Relaxed point defects in C3HB2N2 (P-3m1)

Each is one defect in a periodic cell, named by the atoms that it adds and removes. Nearby atoms may have rearranged, and its site needn't be the most stable one. Unless it was free, the lattice is the bulk crystal's, which may come from another functional.

One interstitial B atom (B49C72H24N48, charge -2, atomic moments summing to 0.5 μB), loosely relaxed in r2SCAN+rVV10:
193
Lattice="7.5197 4.3415 0 0 8.683 0 0 0 21.8607" pbc="T T T"
C 0.006 1.446 0.25
C 1.258 3.615 0.25
C 3.766 3.617 0.25
C 0.005 5.788 0.25
C 2.51 5.788 0.25
C 5.018 5.786 0.25
C 1.258 7.957 0.25
C 3.766 7.958 0.25
C 6.271 7.958 0.25
C 2.51 10.13 0.25
C 5.018 10.128 0.25
C 6.27 12.3 0.25
C 0.005 1.446 1.799
C 1.258 3.617 1.799
C 3.764 3.616 1.799
C 0.004 5.787 1.799
C 2.511 5.787 1.799
C 5.018 5.787 1.799
C 1.258 7.958 1.799
C 3.764 7.958 1.799
C 6.271 7.958 1.799
C 2.511 10.129 1.799
C 5.018 10.129 1.799
C 6.271 12.3 1.799
C 1.256 2.17 2.289
C 0.003 4.341 2.29
C 2.51 4.341 2.29
C 5.016 4.341 2.289
C 1.256 6.511 2.289
C 3.763 6.511 2.29
C 6.27 6.511 2.29
C 0.003 8.682 2.29
C 2.51 8.682 2.29
C 5.016 8.682 2.29
C 3.763 10.853 2.29
C 6.269 10.853 2.29
H 1.256 2.169 3.394
H 0.003 4.34 3.394
H 2.51 4.34 3.394
H 5.017 4.341 3.394
H 1.257 6.511 3.394
H 3.764 6.511 3.394
H 6.27 6.51 3.394
H 0.003 8.682 3.395
H 2.51 8.682 3.395
H 5.017 8.682 3.394
H 3.764 10.853 3.394
H 6.27 10.853 3.394
N 1.224 0.734 5.949
N 2.476 2.905 5.944
N 1.224 5.077 5.942
N 2.478 7.247 5.95
N 7.49 7.248 5.946
N 3.73 9.417 5.943
N 6.237 9.419 5.945
B 2.477 1.457 5.971
N 4.983 2.905 5.956
B 1.224 3.628 5.969
B 3.732 3.628 5.983
B 6.238 3.631 6.002
N 3.73 5.076 5.966
N 6.236 5.076 5.965
B 2.48 5.799 5.979
B 4.988 5.797 6.005
B 7.489 5.798 6.008
N 4.984 7.247 5.965
B 1.225 7.971 5.978
B 3.734 7.969 5.979
B 6.239 7.97 5.978
B 4.985 10.142 5.974
B 7.492 10.142 5.973
N 7.49 11.589 5.955
N 7.388 5.781 8.978
B 1.097 0.724 9.087
N 2.368 1.435 9.107
N 1.117 3.602 9.118
N 6.119 3.586 9.135
B 7.382 7.2 9.1
N 1.106 7.945 9.134
N 4.873 10.104 9.148
N 7.38 10.108 9.126
B 7.356 11.564 9.141
B 2.373 2.884 9.155
B 4.888 2.881 9.17
N 3.621 3.603 9.192
B 1.111 5.046 9.151
B 3.628 5.061 9.218
N 2.359 5.778 9.164
B 2.355 7.228 9.173
B 4.867 7.201 9.21
N 3.615 7.947 9.16
N 6.126 7.938 9.17
B 3.616 9.392 9.154
B 6.126 9.379 9.167
N 4.856 5.778 9.259
B 6.162 5.051 9.618
B 6.669 5.132 11.288
B 0.125 1.444 12.453
B 3.859 3.616 12.63
N 5.11 11.578 12.602
B 6.374 12.319 12.605
N 0.117 2.932 12.734
N 2.612 2.899 12.688
B 1.352 3.629 12.708
N 1.362 5.083 12.718
N 3.853 5.067 12.666
B 0.114 5.812 12.706
B 2.615 5.795 12.697
B 5.108 5.795 12.727
N 5.126 7.254 12.727
B 3.882 7.969 12.724
B 6.393 7.975 12.705
N 3.875 9.414 12.725
N 6.378 9.425 12.689
B 5.122 10.142 12.653
N 0.122 7.246 12.761
N 2.626 7.241 12.762
B 1.378 7.979 12.79
B 2.612 10.127 12.753
N 1.392 9.409 12.867
N 6.329 5.06 12.952
B 6.345 5.045 15.847
B 1.329 9.387 15.837
N 0.078 1.426 15.88
B 0.076 2.871 15.855
B 2.584 2.874 15.877
N 1.332 3.596 15.903
N 3.84 3.598 15.904
B 1.329 5.043 15.88
B 3.838 5.045 15.882
N 0.078 5.766 15.904
N 2.584 5.767 15.913
N 5.091 5.768 15.901
B 0.077 7.215 15.859
B 2.581 7.216 15.88
B 5.089 7.215 15.879
N 1.331 7.937 15.891
N 3.837 7.939 15.913
N 6.344 7.937 15.902
B 3.835 9.388 15.882
B 6.343 9.384 15.879
N 2.586 10.111 15.903
N 5.092 10.109 15.907
B 5.092 11.558 15.873
N 6.345 12.28 15.887
H 1.261 2.168 18.451
H 0.008 4.339 18.451
H 2.514 4.339 18.452
H 5.022 4.339 18.451
H 1.261 6.51 18.451
H 3.768 6.51 18.451
H 6.275 6.509 18.451
H 0.008 8.681 18.451
H 2.514 8.681 18.452
H 5.021 8.68 18.451
H 3.767 10.851 18.451
H 6.275 10.852 18.451
C 1.262 2.168 19.555
C 0.008 4.339 19.556
C 2.515 4.339 19.556
C 5.022 4.339 19.555
C 1.262 6.51 19.555
C 3.768 6.51 19.556
C 6.275 6.51 19.556
C 0.008 8.68 19.556
C 2.515 8.68 19.556
C 5.022 8.68 19.555
C 3.768 10.851 19.555
C 6.275 10.851 19.556
C 0.007 2.892 20.046
C 2.513 2.892 20.046
C 1.26 5.063 20.047
C 3.767 5.063 20.046
C 6.273 5.063 20.046
C 0.007 7.234 20.046
C 2.513 7.234 20.047
C 5.02 7.234 20.046
C 1.26 9.405 20.047
C 3.767 9.405 20.047
C 6.273 9.405 20.047
C 5.02 11.575 20.046
C 0.006 2.892 21.595
C 2.514 2.893 21.596
C 1.26 5.062 21.596
C 3.766 5.063 21.596
C 6.274 5.064 21.595
C 0.005 7.234 21.596
C 2.514 7.235 21.596
C 5.02 7.232 21.596
C 1.26 9.403 21.596
C 3.766 9.405 21.596
C 6.274 9.405 21.596
C 5.02 11.574 21.595

One interstitial N atom (B48C72H24N49, charge -1), loosely relaxed in r2SCAN+rVV10:
193
Lattice="7.5197 4.3415 0 0 8.683 0 0 0 21.8607" pbc="T T T"
C 0 1.45 0.248
C 2.507 1.449 0.248
C 1.254 3.62 0.248
C 3.76 3.619 0.25
C 6.265 3.618 0.248
C -0.001 5.791 0.25
C 2.507 5.79 0.249
C 1.254 7.96 0.248
C 3.76 7.96 0.249
C 5.013 10.131 0.25
C 5.015 5.789 0.25
C 6.267 7.959 0.25
C 0.001 1.448 1.795
C 2.506 1.448 1.796
C 1.253 3.619 1.797
C 3.759 3.618 1.799
C 6.267 3.619 1.796
C 0 5.79 1.799
C 2.506 5.79 1.799
C 5.013 5.79 1.8
C 1.253 7.962 1.796
C 3.759 7.96 1.798
C 6.266 7.96 1.8
C 5.012 10.131 1.799
C 1.252 2.174 2.286
C 3.757 2.172 2.289
C 2.504 4.343 2.289
C 5.012 4.342 2.288
C 7.518 4.343 2.286
C 1.252 6.516 2.289
C 3.758 6.514 2.288
C 6.266 6.513 2.289
C 2.505 8.685 2.288
C 5.011 8.684 2.289
C 7.518 8.685 2.289
C 6.264 10.855 2.288
H 0.002 0.004 3.387
H 1.251 2.17 3.387
H 3.754 2.169 3.394
H -0.001 4.341 3.393
H 2.505 4.342 3.393
H 5.013 4.343 3.393
H 1.252 6.52 3.394
H 3.757 6.515 3.393
H 6.27 6.511 3.393
H 2.502 8.686 3.389
H 5.01 8.684 3.393
H 6.266 10.855 3.393
N 1.237 0.724 5.198
B 0.045 1.411 6.015
B 2.431 1.406 6.003
N 0 2.9 6.01
N 2.482 2.894 6.013
N 4.989 2.887 6.021
B 1.242 3.629 6.016
B 3.729 3.605 6.021
B 6.244 3.608 6.014
N 6.252 5.048 6.005
N 1.24 5.077 6.019
N 3.747 5.061 6.021
B 2.497 5.804 6.023
B 5.014 5.775 6.017
N 2.502 7.237 6.021
N 5.012 7.228 6.021
B 1.242 8.03 6.005
B 3.756 7.951 6.023
B 6.272 7.951 6.019
N 3.748 9.393 6.023
N 6.252 9.405 6.021
B 4.985 10.118 6.025
B 7.505 10.148 6.017
N 7.498 11.583 6.007
N 1.233 0.724 6.794
B 1.235 0.731 9.328
B 2.488 2.9 9.306
B 4.995 2.903 9.288
N 1.235 3.624 9.308
N 3.743 3.625 9.301
N 6.25 3.626 9.309
B 1.234 5.071 9.288
B 3.741 5.073 9.283
B 6.249 5.074 9.304
N 2.488 5.795 9.302
N 4.995 5.796 9.299
B 2.485 7.244 9.306
B 4.993 7.244 9.285
B 7.5 7.241 9.304
N 3.741 7.967 9.307
N 6.248 7.967 9.299
B 3.739 9.415 9.305
B 6.247 9.414 9.283
N 4.996 10.138 9.302
N 7.502 10.136 9.301
B 7.502 11.586 9.306
N 2.491 1.456 9.359
N 7.501 5.797 9.356
N 1.235 7.964 9.36
B 0.028 1.435 12.545
B 1.281 3.606 12.545
B 3.787 3.606 12.544
B 0.027 5.777 12.544
B 2.534 5.777 12.543
B 5.041 5.776 12.544
B 1.281 7.947 12.545
B 3.787 7.947 12.544
B 6.294 7.947 12.544
B 2.534 10.118 12.545
B 5.04 10.118 12.544
B 6.294 12.289 12.545
N 0.026 2.883 12.556
N 2.532 2.883 12.556
N 1.279 5.054 12.554
N 3.786 5.053 12.554
N 6.293 5.053 12.556
N 0.026 7.224 12.557
N 2.533 7.224 12.556
N 5.039 7.224 12.554
N 1.28 9.395 12.56
N 3.786 9.395 12.556
N 6.292 9.395 12.554
N 5.039 11.566 12.555
B 1.247 0.726 15.804
N 2.502 1.449 15.808
B 2.501 2.897 15.804
B 5.007 2.897 15.804
N 1.249 3.619 15.807
N 3.756 3.62 15.807
N 6.262 3.62 15.807
B 1.247 5.067 15.804
B 3.754 5.067 15.804
B 6.26 5.067 15.804
N 2.502 5.791 15.807
N 5.009 5.79 15.807
N 7.515 5.79 15.807
B 2.5 7.238 15.804
B 5.007 7.238 15.804
B 7.514 7.238 15.804
N 1.249 7.961 15.808
N 3.755 7.961 15.807
N 6.262 7.961 15.807
B 3.753 9.409 15.804
B 6.26 9.409 15.804
N 5.009 10.132 15.807
N 7.515 10.131 15.807
B 7.514 11.579 15.804
H 1.257 2.172 18.448
H 0.003 4.343 18.448
H 2.51 4.343 18.447
H 5.016 4.341 18.448
H 1.257 6.513 18.449
H 3.764 6.512 18.448
H 6.27 6.512 18.448
H 0.002 8.683 18.448
H 2.511 8.683 18.448
H 5.017 8.683 18.448
H 3.764 10.854 18.448
H 6.269 10.854 18.447
C 1.257 2.171 19.556
C 0.003 4.343 19.556
C 2.51 4.342 19.555
C 5.016 4.342 19.556
C 1.257 6.513 19.557
C 3.764 6.512 19.556
C 6.27 6.512 19.556
C 0.004 8.683 19.556
C 2.51 8.683 19.556
C 5.018 8.683 19.556
C 3.763 10.854 19.556
C 6.27 10.854 19.555
C 1.255 0.725 20.045
C 0.002 2.896 20.044
C 2.509 2.896 20.044
C 1.256 5.066 20.046
C 3.762 5.065 20.046
C 6.268 5.065 20.044
C 0.001 7.237 20.045
C 2.51 7.236 20.044
C 5.016 7.237 20.046
C 3.763 9.407 20.044
C 6.268 9.408 20.046
C 5.016 11.578 20.045
C 1.255 0.724 21.595
C 0.002 2.896 21.594
C 2.509 2.895 21.594
C 5.014 2.894 21.594
C 1.255 5.067 21.596
C 3.763 5.066 21.596
C 6.269 5.065 21.594
C 0.002 7.237 21.595
C 2.509 7.236 21.594
C 5.015 7.236 21.596
C 3.762 9.407 21.594
C 6.268 9.406 21.596

One interstitial N atom (B48C72H24N49, charge -3), loosely relaxed in r2SCAN+rVV10:
193
Lattice="7.5197 4.3415 0 0 8.683 0 0 0 21.8607" pbc="T T T"
C 2.507 1.448 0.318
C 1.251 3.619 0.317
C 3.759 3.616 0.318
C 6.267 3.619 0.318
C 2.507 5.79 0.318
C 5.011 5.789 0.318
C 7.519 5.787 0.318
C 1.25 7.96 0.318
C 3.759 7.958 0.317
C 6.267 7.961 0.317
C 5.011 10.131 0.318
C 7.519 10.129 0.318
C 2.506 1.447 1.867
C 1.253 3.618 1.867
C 3.76 3.618 1.868
C 6.266 3.618 1.867
C 2.505 5.789 1.867
C 5.013 5.788 1.868
C 7.518 5.788 1.868
C 1.252 7.959 1.868
C 3.759 7.959 1.867
C 6.266 7.959 1.867
C 5.013 10.131 1.868
C 7.518 10.131 1.868
C 1.251 2.171 2.36
C 3.758 2.171 2.36
C 2.505 4.342 2.36
C 5.012 4.341 2.363
C 7.517 4.341 2.362
C 1.251 6.513 2.361
C 3.758 6.512 2.359
C 6.264 6.512 2.361
C 2.504 8.683 2.36
C 5.011 8.684 2.36
C 7.517 8.684 2.359
C 6.264 10.855 2.363
H 1.251 2.17 3.463
H 3.76 2.172 3.463
H 2.506 4.341 3.463
H 5.017 4.338 3.466
H 7.512 4.338 3.466
H 1.25 6.513 3.464
H 3.759 6.512 3.462
H 6.265 6.51 3.464
H 2.504 8.682 3.463
H 5.012 8.684 3.462
H 7.518 8.684 3.462
H 6.265 10.861 3.466
N 1.262 0.73 6.025
B 2.512 1.45 6.009
N 0.016 2.914 5.958
N 2.519 2.899 5.961
B 1.272 3.629 5.98
N 1.273 5.075 5.955
N 3.779 5.074 6.044
B 2.532 5.794 6.01
N 2.526 7.244 5.954
N 5.032 7.252 5.961
B 3.777 7.968 5.98
B 6.284 7.982 6.01
N 3.768 9.414 5.958
N 6.282 9.424 6.029
B 3.79 3.614 6.086
B 0.022 5.822 6.062
B 5.05 5.794 6.083
B 7.516 5.796 6.073
N 0.026 7.241 6.119
B 1.253 7.953 6.06
B 5.023 10.158 6.077
N 5.012 2.893 6.162
N 6.284 5.094 6.153
B 6.289 12.309 6.681
N 6.305 12.303 8.231
N 0.042 1.427 9.276
B 0.034 2.863 9.275
B 2.578 2.918 9.276
N 1.291 3.621 9.273
N 3.817 3.639 9.275
B 6.301 4.881 9.276
B 1.257 5.087 9.271
B 3.784 5.075 9.273
N 0.009 5.801 9.267
N 2.522 5.804 9.271
N 5.044 5.765 9.272
B 5.048 7.199 9.275
B 2.511 7.258 9.272
N 6.299 7.94 9.274
N 1.269 7.982 9.267
N 3.797 7.963 9.273
B 1.3 9.418 9.274
B 3.826 9.431 9.276
B 6.302 9.397 9.275
N 2.562 10.147 9.274
N 5.073 10.141 9.279
B 5.213 11.676 9.278
B 7.398 11.672 9.27
N 6.301 12.306 10.316
B 6.294 12.308 11.871
N 6.288 5.094 12.398
N 0.033 7.24 12.431
N 5.017 11.577 12.391
B 0.002 1.453 12.475
B 3.794 3.614 12.466
N 3.784 5.073 12.508
B 0.027 5.82 12.487
B 2.536 5.794 12.54
B 5.054 5.794 12.467
B 1.259 7.954 12.49
B 6.289 7.982 12.54
N 1.268 9.413 12.525
N 6.287 9.424 12.521
B 2.517 10.133 12.54
B 5.027 10.158 12.472
N 0.02 2.912 12.59
N 2.523 2.899 12.586
B 1.276 3.629 12.568
N 1.278 5.074 12.593
N 2.531 7.243 12.594
N 5.037 7.252 12.587
B 3.782 7.968 12.569
N 3.773 9.413 12.588
B 1.236 0.739 15.71
N 2.491 1.463 15.75
B 2.49 2.911 15.715
B 4.998 2.911 15.696
N 3.744 3.634 15.738
N 6.251 3.634 15.727
B 1.236 5.082 15.714
B 3.743 5.081 15.71
B 6.25 5.079 15.694
N 2.491 5.804 15.749
N 4.998 5.804 15.738
N 7.504 5.804 15.738
B 2.489 7.252 15.714
B 4.996 7.251 15.715
B 7.503 7.251 15.715
N 1.237 7.975 15.738
N 6.251 7.975 15.75
B 3.743 9.423 15.715
B 6.25 9.423 15.71
N 4.998 10.146 15.738
N 7.504 10.146 15.737
B 7.501 11.594 15.691
N 1.238 3.634 15.753
N 3.744 7.975 15.753
H 1.255 2.17 18.513
H 0.001 4.341 18.513
H 2.508 4.341 18.513
H 5.015 4.341 18.513
H 1.255 6.511 18.513
H 3.761 6.511 18.513
H 6.268 6.511 18.513
H 0.001 8.682 18.512
H 2.508 8.682 18.513
H 5.015 8.682 18.513
H 3.761 10.853 18.512
H 6.268 10.853 18.513
C 1.255 2.17 19.619
C 0.002 4.34 19.619
C 2.508 4.34 19.62
C 5.015 4.34 19.619
C 1.255 6.511 19.619
C 3.762 6.511 19.619
C 6.268 6.511 19.619
C 0.002 8.682 19.618
C 2.508 8.682 19.619
C 5.015 8.682 19.619
C 3.762 10.853 19.618
C 6.268 10.853 19.619
C 1.254 0.723 20.111
C 0.001 2.894 20.111
C 2.507 2.894 20.111
C 1.253 5.064 20.111
C 3.76 5.065 20.111
C 6.267 5.064 20.111
C 0.001 7.236 20.111
C 2.507 7.235 20.111
C 5.014 7.235 20.111
C 3.76 9.406 20.111
C 6.267 9.406 20.111
C 5.013 11.577 20.111
C 0 2.892 21.662
C 2.506 2.895 21.662
C 1.255 5.065 21.662
C 3.76 5.063 21.662
C 6.266 5.065 21.662
C 0 7.234 21.662
C 2.506 7.236 21.662
C 5.015 7.236 21.662
C 1.255 9.407 21.662
C 3.76 9.404 21.662
C 6.266 9.407 21.662
C 5.015 11.577 21.662

One interstitial N atom (B48C72H24N49, charge -2, atomic moments summing to 0.8 μB), loosely relaxed in r2SCAN+rVV10:
193
Lattice="7.5197 4.3415 0 0 8.683 0 0 0 21.8607" pbc="T T T"
C 2.505 1.446 0.315
C 1.254 3.618 0.315
C 3.76 3.619 0.315
C 6.265 3.617 0.315
C -0.001 5.79 0.315
C 2.506 5.788 0.315
C 5.014 5.788 0.315
C 7.519 5.789 0.315
C 1.254 7.959 0.315
C 3.759 7.961 0.315
C 6.265 7.959 0.315
C 5.014 10.13 0.315
C -0.001 1.446 1.865
C 2.506 1.447 1.865
C 1.253 3.618 1.865
C 3.76 3.618 1.865
C 6.266 3.618 1.865
C -0.001 5.789 1.865
C 2.506 5.789 1.865
C 5.013 5.788 1.865
C 1.252 7.959 1.865
C 3.76 7.959 1.865
C 6.266 7.959 1.865
C 5.013 10.131 1.865
C 1.251 2.171 2.356
C 3.758 2.171 2.357
C 2.505 4.342 2.356
C 5.012 4.342 2.358
C 7.517 4.342 2.359
C 1.252 6.513 2.357
C 3.758 6.512 2.357
C 6.265 6.512 2.357
C 2.505 8.683 2.356
C 5.012 8.684 2.356
C 7.518 8.684 2.357
C 6.265 10.855 2.358
H 1.251 2.17 3.46
H 3.76 2.171 3.461
H 2.506 4.341 3.46
H 5.016 4.339 3.463
H 7.514 4.339 3.463
H 1.251 6.513 3.46
H 3.76 6.512 3.46
H 6.265 6.511 3.461
H 2.505 8.683 3.459
H 5.012 8.684 3.459
H 7.518 8.684 3.46
H 6.265 10.859 3.462
B 2.505 1.457 6.044
N 0.005 2.915 6.003
N 2.509 2.906 6.004
B 1.26 3.633 6.015
N 1.262 5.08 6.002
B 2.52 5.8 6.045
N 2.515 7.25 6.001
N 5.02 7.257 6.004
B 3.766 7.975 6.016
B 6.273 7.984 6.044
N 3.76 9.421 6.004
N 1.253 0.737 6.068
B 3.775 3.622 6.119
N 3.768 5.08 6.081
B 0.011 5.818 6.106
B 5.034 5.803 6.117
B 7.51 5.802 6.111
B 1.25 7.964 6.104
N 6.272 9.428 6.072
B 5.014 10.16 6.115
N 5.002 2.901 6.206
N 6.271 5.098 6.199
N 0.018 7.245 6.176
B 6.274 3.634 6.634
N 6.336 12.287 8.28
N 0.067 1.422 9.28
B 0.06 2.859 9.277
B 2.592 2.897 9.276
N 1.315 3.608 9.274
N 3.835 3.617 9.273
B 6.332 4.923 9.278
B 1.287 5.069 9.274
B 3.812 5.06 9.273
N 0.041 5.786 9.269
N 2.554 5.786 9.273
N 5.072 5.761 9.271
B 2.542 7.242 9.274
B 5.074 7.198 9.276
N 3.821 7.949 9.274
N 6.326 7.934 9.275
N 1.298 7.964 9.271
B 1.323 9.4 9.278
B 3.842 9.41 9.277
B 6.329 9.387 9.277
N 2.58 10.128 9.275
N 5.091 10.122 9.281
B 5.19 11.628 9.282
B 7.447 11.645 9.269
N 6.333 12.288 10.267
B 6.278 3.634 11.923
N 5.004 2.902 12.342
N 6.274 5.101 12.348
B 3.776 3.623 12.432
B 0.013 5.818 12.444
B 5.036 5.804 12.434
B 7.514 5.803 12.437
N 0.022 7.245 12.376
B 1.253 7.965 12.445
B 5.016 10.161 12.434
N 1.257 0.737 12.478
B 2.508 1.458 12.504
N 0.008 2.916 12.542
N 2.511 2.907 12.541
B 1.263 3.635 12.532
N 1.265 5.081 12.543
N 3.771 5.08 12.467
B 2.522 5.802 12.503
N 2.518 7.25 12.543
N 5.024 7.257 12.541
B 3.77 7.975 12.532
B 6.277 7.985 12.504
N 3.763 9.421 12.54
N 6.274 9.429 12.476
B 1.231 0.742 15.724
B 2.485 2.913 15.727
B 4.992 2.913 15.713
N 3.739 3.636 15.742
N 6.246 3.636 15.732
B 1.231 5.084 15.727
B 3.738 5.083 15.723
B 6.245 5.082 15.712
N 2.486 5.806 15.75
N 4.993 5.806 15.742
N 7.499 5.806 15.742
B 2.484 7.254 15.727
B 4.991 7.254 15.727
B 7.498 7.254 15.727
N 1.233 7.977 15.742
B 3.738 9.425 15.727
B 6.245 9.425 15.724
N 4.993 10.148 15.743
N 7.499 10.148 15.742
B 7.497 11.597 15.712
N 2.486 1.465 15.75
N 1.233 3.636 15.753
N 3.739 7.977 15.753
N 6.246 7.977 15.75
H 1.255 2.17 18.512
H 0.002 4.341 18.512
H 2.509 4.341 18.512
H 5.015 4.341 18.512
H 1.255 6.511 18.512
H 3.762 6.511 18.512
H 6.268 6.511 18.512
H 0.002 8.682 18.512
H 2.509 8.682 18.512
H 5.015 8.682 18.512
H 3.762 10.853 18.512
H 6.268 10.853 18.511
C 1.256 2.17 19.618
C 0.002 4.34 19.619
C 2.509 4.341 19.618
C 5.016 4.34 19.618
C 1.256 6.511 19.618
C 3.762 6.511 19.619
C 6.269 6.511 19.618
C 0.002 8.682 19.619
C 2.509 8.682 19.618
C 5.016 8.682 19.618
C 3.762 10.853 19.619
C 6.269 10.853 19.618
C 0.001 2.894 20.11
C 2.508 2.894 20.11
C 1.255 5.064 20.11
C 3.761 5.064 20.11
C 6.267 5.065 20.11
C 0.001 7.235 20.11
C 2.508 7.235 20.11
C 5.014 7.235 20.11
C 1.255 9.406 20.11
C 3.761 9.406 20.11
C 6.267 9.406 20.11
C 5.014 11.577 20.11
C 0.001 2.895 21.66
C 2.509 2.893 21.66
C 1.253 5.064 21.66
C 3.761 5.065 21.66
C 6.268 5.064 21.66
C 0.001 7.236 21.66
C 2.509 7.234 21.66
C 5.013 7.235 21.66
C 1.253 9.406 21.66
C 3.761 9.407 21.66
C 6.268 9.406 21.66
C 5.013 11.576 21.66

C in place of one H atom (B48C73H23N48, charge -1), loosely relaxed in r2SCAN+rVV10:
192
Lattice="7.5197 4.3415 0 0 8.683 0 0 0 21.8607" pbc="T T T"
C 2.263 1.326 0.295
C 1.01 3.496 0.293
C 3.516 3.496 0.292
C 6.02 3.495 0.295
C 2.263 5.667 0.295
C 4.771 5.666 0.295
C 7.276 5.659 0.31
C 1.003 7.839 0.307
C 3.518 7.836 0.292
C 6.023 7.837 0.295
C 4.768 10.007 0.291
C 7.277 10.01 0.294
C 2.263 1.324 1.842
C 1.01 3.498 1.839
C 3.513 3.494 1.841
C 6.011 3.49 1.84
C 2.265 5.665 1.844
C 4.77 5.665 1.844
C 3.519 7.837 1.838
C 6.023 7.84 1.843
C 4.768 10.006 1.84
C 7.275 10.011 1.843
C 7.279 5.67 1.868
C 1.018 7.838 1.861
C 3.514 2.048 2.33
C 1.015 2.057 2.338
C 2.261 4.219 2.331
C 4.762 4.216 2.328
C 1.013 6.388 2.337
C 3.517 6.391 2.332
C 6.019 6.396 2.338
C 2.274 8.562 2.336
C 4.768 8.562 2.33
C 7.276 8.564 2.332
C 6.016 10.729 2.328
C 7.25 4.203 2.425
H 3.517 2.05 3.434
H 1.029 2.052 3.437
H 2.262 4.215 3.436
H 4.779 4.211 3.43
H 1.017 6.389 3.443
H 3.518 6.394 3.436
H 6.015 6.404 3.443
H 2.267 8.574 3.435
H 4.767 8.564 3.435
H 7.277 8.562 3.435
H 6.019 10.747 3.43
C 7.385 12.933 3.89
B 6.838 12.575 5.364
N 5.519 11.82 5.722
B 4.294 3.849 5.901
N 4.274 5.31 5.948
N 6.772 5.338 5.915
N 0.527 7.46 5.942
B 5.523 10.402 5.909
B 0.502 1.691 5.991
N 3.023 3.14 6.023
B 0.515 6.043 5.999
B 3.027 6.029 6.026
B 5.536 6.036 5.978
N 3.024 7.481 6.049
B 1.756 8.196 5.992
B 6.779 8.215 6.031
N 1.766 9.653 6.047
N 4.27 9.659 6.023
N 6.775 9.655 5.967
B 3.009 10.372 6.033
N 0.513 3.148 6.056
B 1.773 3.862 6.059
N 1.771 5.307 6.063
N 5.522 7.491 6.05
B 4.273 8.214 6.05
B 1.567 0.925 9.239
B 0.314 3.096 9.245
B 2.821 3.097 9.248
B 5.328 3.098 9.236
B 1.567 5.268 9.244
B 4.075 5.268 9.243
B 6.581 5.266 9.23
B 0.313 7.439 9.228
B 2.82 7.439 9.243
B 5.327 7.438 9.244
B 4.074 9.61 9.247
B 6.58 9.61 9.242
N 0.316 1.649 9.253
N 2.822 1.65 9.264
N 1.569 3.82 9.263
N 4.076 3.82 9.257
N 6.581 3.82 9.25
N 0.315 5.99 9.252
N 2.822 5.991 9.259
N 5.329 5.99 9.252
N 1.569 8.161 9.251
N 4.076 8.162 9.26
N 6.582 8.162 9.26
N 5.328 10.333 9.256
B 0.135 1.482 12.53
N 0.134 2.93 12.541
N 2.64 2.93 12.542
B 1.388 3.653 12.531
B 3.895 3.653 12.531
N 1.387 5.101 12.542
N 3.893 5.101 12.541
N 6.4 5.101 12.54
B 0.135 5.824 12.531
B 2.642 5.824 12.531
B 5.148 5.823 12.53
N 0.134 7.271 12.541
N 2.64 7.271 12.541
N 5.147 7.271 12.541
B 1.388 7.994 12.53
B 3.895 7.994 12.531
B 6.402 7.994 12.53
N 1.387 9.442 12.541
N 3.894 9.442 12.541
N 6.4 9.442 12.541
B 2.642 10.165 12.531
B 5.148 10.165 12.531
N 5.147 11.613 12.54
B 6.402 12.336 12.529
B 1.252 0.725 15.798
N 0 1.447 15.8
N 2.507 1.448 15.8
B 2.505 2.896 15.798
B 5.012 2.895 15.798
N 1.254 3.618 15.8
N 3.76 3.618 15.8
N 6.267 3.618 15.8
B 1.252 5.066 15.798
B 3.759 5.066 15.798
B 6.265 5.066 15.798
N 0 5.789 15.8
N 2.507 5.789 15.8
N 5.013 5.789 15.8
B 2.505 7.237 15.798
B 5.012 7.237 15.799
B 7.518 7.237 15.798
N 1.253 7.96 15.8
N 3.76 7.96 15.8
N 6.267 7.96 15.801
B 3.758 9.408 15.798
B 6.265 9.408 15.799
N 5.013 10.131 15.8
B 7.518 11.578 15.798
H 1.008 2.043 18.496
H 3.519 2.047 18.491
H 2.267 4.22 18.491
H 4.777 4.222 18.492
H 7.281 4.219 18.496
H 1.013 6.393 18.493
H 3.516 6.392 18.495
H 6.031 6.386 18.495
H 2.26 8.559 18.495
H 4.774 8.559 18.491
H 7.28 8.553 18.496
H 6.03 10.733 18.492
C 1.012 2.046 19.604
C 3.519 2.047 19.599
C 2.267 4.219 19.6
C 4.775 4.219 19.601
C 7.28 4.218 19.605
C 1.013 6.39 19.602
C 3.521 6.39 19.603
C 6.028 6.387 19.603
C 2.265 8.559 19.604
C 4.773 8.56 19.599
C 7.28 8.559 19.604
C 6.027 10.731 19.601
C 1.011 0.6 20.096
C 2.264 2.772 20.089
C 4.771 2.772 20.087
C 1.013 4.943 20.09
C 3.519 4.942 20.09
C 6.026 4.942 20.094
C 2.264 7.114 20.093
C 4.774 7.114 20.09
C 7.279 7.111 20.094
C 3.518 9.283 20.089
C 6.025 9.284 20.09
C 7.279 11.455 20.093
C 1.01 0.599 21.648
C 2.265 2.772 21.639
C 4.77 2.77 21.637
C 1.011 4.943 21.639
C 3.518 4.943 21.64
C 6.026 4.941 21.645
C 2.263 7.115 21.645
C 4.773 7.112 21.639
C 7.278 7.111 21.647
C 3.517 9.283 21.638
C 6.025 9.284 21.64
C 7.275 11.457 21.643
